Relaxed structures: I41/amd WB(001) on R-3m NiBr2(0001)

6 cells of WB(001) on 5 of NiBr2(0001), with [100] along [1-100]; the film is strained by +1.0% and −2.8% in the plane and +0.9% along its normal. The learned potential PET-MAD placed the film on the substrate, for up to three pairs of terminations. DFT then relaxed up to 6 Å on each side of the interface, with the rest of the substrate held and the rest of the film rigid, and the same atoms of each slab alone.

The interface (36 B, 30 Br, 15 Ni and 36 W atoms), relaxed in r2SCAN+rVV10:
117
Lattice="0 6.3097 0 -9.1072 -3.1548 0 0 0 43.2" pbc="T T F"
Br -7.286 0 6.872
Br -3.643 0 6.872
Br 0 0 6.872
Br -5.464 3.155 6.872
Br -1.821 3.155 6.872
Ni -7.286 -2.103 8.291
Ni -5.464 1.052 8.291
Ni -1.821 1.052 8.291
Ni -3.643 4.206 8.291
Ni 0 4.206 8.291
Br -5.464 -1.052 9.71
Br -7.286 2.103 9.71
Br -3.643 2.103 9.71
Br 0 2.103 9.71
Br -1.821 5.258 9.71
Br -7.286 -2.103 12.943
Br -5.464 1.052 12.943
Br -1.821 1.052 12.943
Br -3.643 4.206 12.943
Br 0 4.206 12.943
Ni -5.464 -1.052 14.362
Ni -7.286 2.103 14.362
Ni -3.643 2.103 14.362
Ni 0 2.103 14.362
Ni -1.821 5.258 14.362
Br -7.286 0 15.781
Br -3.643 0 15.781
Br 0 0 15.781
Br -5.464 3.155 15.781
Br -1.821 3.155 15.781
Br -9.069 -1.022 19.328
Br -5.438 -1.047 19.312
Br -7.322 2.133 19.328
Br -3.644 2.135 19.327
Br -1.844 5.261 19.311
Ni -7.265 0.016 20.705
Ni -3.641 0.023 20.705
Ni -0.018 0.016 20.704
Ni -5.472 3.175 20.721
Ni -1.813 3.175 20.721
Br -5.524 1.087 22.129
Br -1.766 1.087 22.122
Br -7.182 -2.067 22.241
Br -0.097 4.242 22.245
Br -3.638 4.237 22.271
B -8.178 -0.494 24.916
B -5.139 -0.484 24.914
B -2.106 -0.484 24.912
B -8.176 2.661 24.912
B -5.139 2.652 24.918
B -2.107 2.652 24.92
W -6.679 -2.071 25.215
W -3.624 4.238 25.176
W -0.568 4.239 25.209
W -6.64 1.085 25.301
W -3.622 1.083 25.338
W -0.605 1.083 25.305
W -8.177 -0.492 27.162
W -5.14 -0.527 27.164
W -2.105 -0.529 27.163
W -8.177 2.66 27.16
W -5.14 2.695 27.165
W -2.105 2.696 27.166
B -6.673 -2.071 27.831
B -6.642 1.084 27.81
B -3.622 1.084 27.802
B -0.603 1.084 27.809
B -3.623 4.239 27.846
B -0.573 4.238 27.832
B -6.659 -0.494 28.902
B -3.623 -0.493 28.903
B -6.658 2.662 28.902
B -3.622 2.661 28.905
B -0.587 2.662 28.904
B -0.587 5.816 28.902
W -8.182 -2.072 29.608
W -8.17 1.085 29.609
W -5.138 1.084 29.602
W -2.107 1.083 29.601
W -5.144 4.239 29.619
W -2.102 4.24 29.62
W -6.659 -0.493 31.387
W -3.623 -0.493 31.387
W -6.659 2.661 31.387
W -3.623 2.662 31.387
W -0.587 2.661 31.387
W -0.587 5.816 31.387
B -8.176 -2.071 32.1
B -8.176 1.084 32.1
B -5.14 1.084 32.1
B -2.104 1.084 32.1
B -5.14 4.239 32.1
B -2.104 4.239 32.1
B -6.659 -2.071 33.179
B -6.659 1.083 33.179
B -3.623 1.083 33.179
B -0.587 1.083 33.179
B -3.623 4.238 33.179
B -0.587 4.238 33.179
W -8.176 -0.495 33.82
W -5.14 -0.495 33.82
W -2.104 -0.495 33.82
W -8.176 2.66 33.82
W -5.14 2.66 33.82
W -2.104 2.66 33.82
W -6.657 -2.072 35.656
W -6.657 1.083 35.656
W -3.621 1.083 35.656
W -0.585 1.083 35.656
W -3.621 4.238 35.656
W -0.585 4.238 35.656
B -8.175 -0.494 36.144
B -5.139 -0.494 36.144
B -2.103 -0.494 36.144
B -8.175 2.661 36.144
B -5.139 2.661 36.144
B -2.103 2.661 36.144

The strained slab of I41/amd WB(001) alone (36 B and 36 W atoms), relaxed in r2SCAN+rVV10:
72
Lattice="0 6.3097 0 -9.1072 -3.1548 0 0 0 25.6" pbc="T T F"
B -8.176 -0.481 7.157
B -5.14 -0.481 7.157
B -2.104 -0.481 7.157
B -8.176 2.673 7.157
B -5.14 2.674 7.157
B -2.104 2.674 7.157
W -6.658 -2.059 7.627
W -6.658 1.096 7.627
W -3.622 1.096 7.627
W -0.587 1.096 7.627
W -3.622 4.251 7.627
W -0.587 4.251 7.627
W -8.176 -0.481 9.457
W -5.14 -0.481 9.457
W -2.104 -0.481 9.457
W -8.176 2.673 9.457
W -5.14 2.673 9.457
W -2.104 2.673 9.457
B -6.658 -2.059 10.126
B -6.658 1.096 10.126
B -3.622 1.096 10.127
B -0.587 1.096 10.127
B -3.622 4.251 10.126
B -0.587 4.251 10.126
B -6.658 -0.481 11.203
B -3.622 -0.481 11.203
B -6.658 2.673 11.203
B -3.622 2.673 11.203
B -0.587 2.673 11.203
B -0.587 5.828 11.203
W -8.176 -2.059 11.897
W -8.176 1.096 11.897
W -5.14 1.096 11.897
W -2.104 1.096 11.897
W -5.14 4.251 11.897
W -2.104 4.251 11.897
W -6.658 -0.481 13.69
W -3.623 -0.481 13.69
W -6.658 2.673 13.69
W -3.623 2.673 13.69
W -0.587 2.673 13.69
W -0.587 5.828 13.69
B -8.175 -2.059 14.403
B -8.175 1.096 14.403
B -5.14 1.096 14.403
B -2.104 1.096 14.403
B -5.14 4.251 14.403
B -2.104 4.251 14.403
B -6.658 -2.059 15.482
B -6.658 1.095 15.482
B -3.623 1.095 15.482
B -0.587 1.095 15.482
B -3.623 4.25 15.482
B -0.587 4.25 15.482
W -8.175 -0.483 16.124
W -5.14 -0.483 16.124
W -2.104 -0.483 16.124
W -8.175 2.672 16.124
W -5.14 2.672 16.124
W -2.104 2.672 16.124
W -6.656 -2.06 17.959
W -6.656 1.095 17.959
W -3.62 1.095 17.959
W -0.585 1.095 17.959
W -3.62 4.25 17.959
W -0.585 4.25 17.959
B -8.174 -0.482 18.447
B -5.139 -0.482 18.447
B -2.103 -0.482 18.447
B -8.174 2.673 18.447
B -5.139 2.673 18.447
B -2.103 2.673 18.447
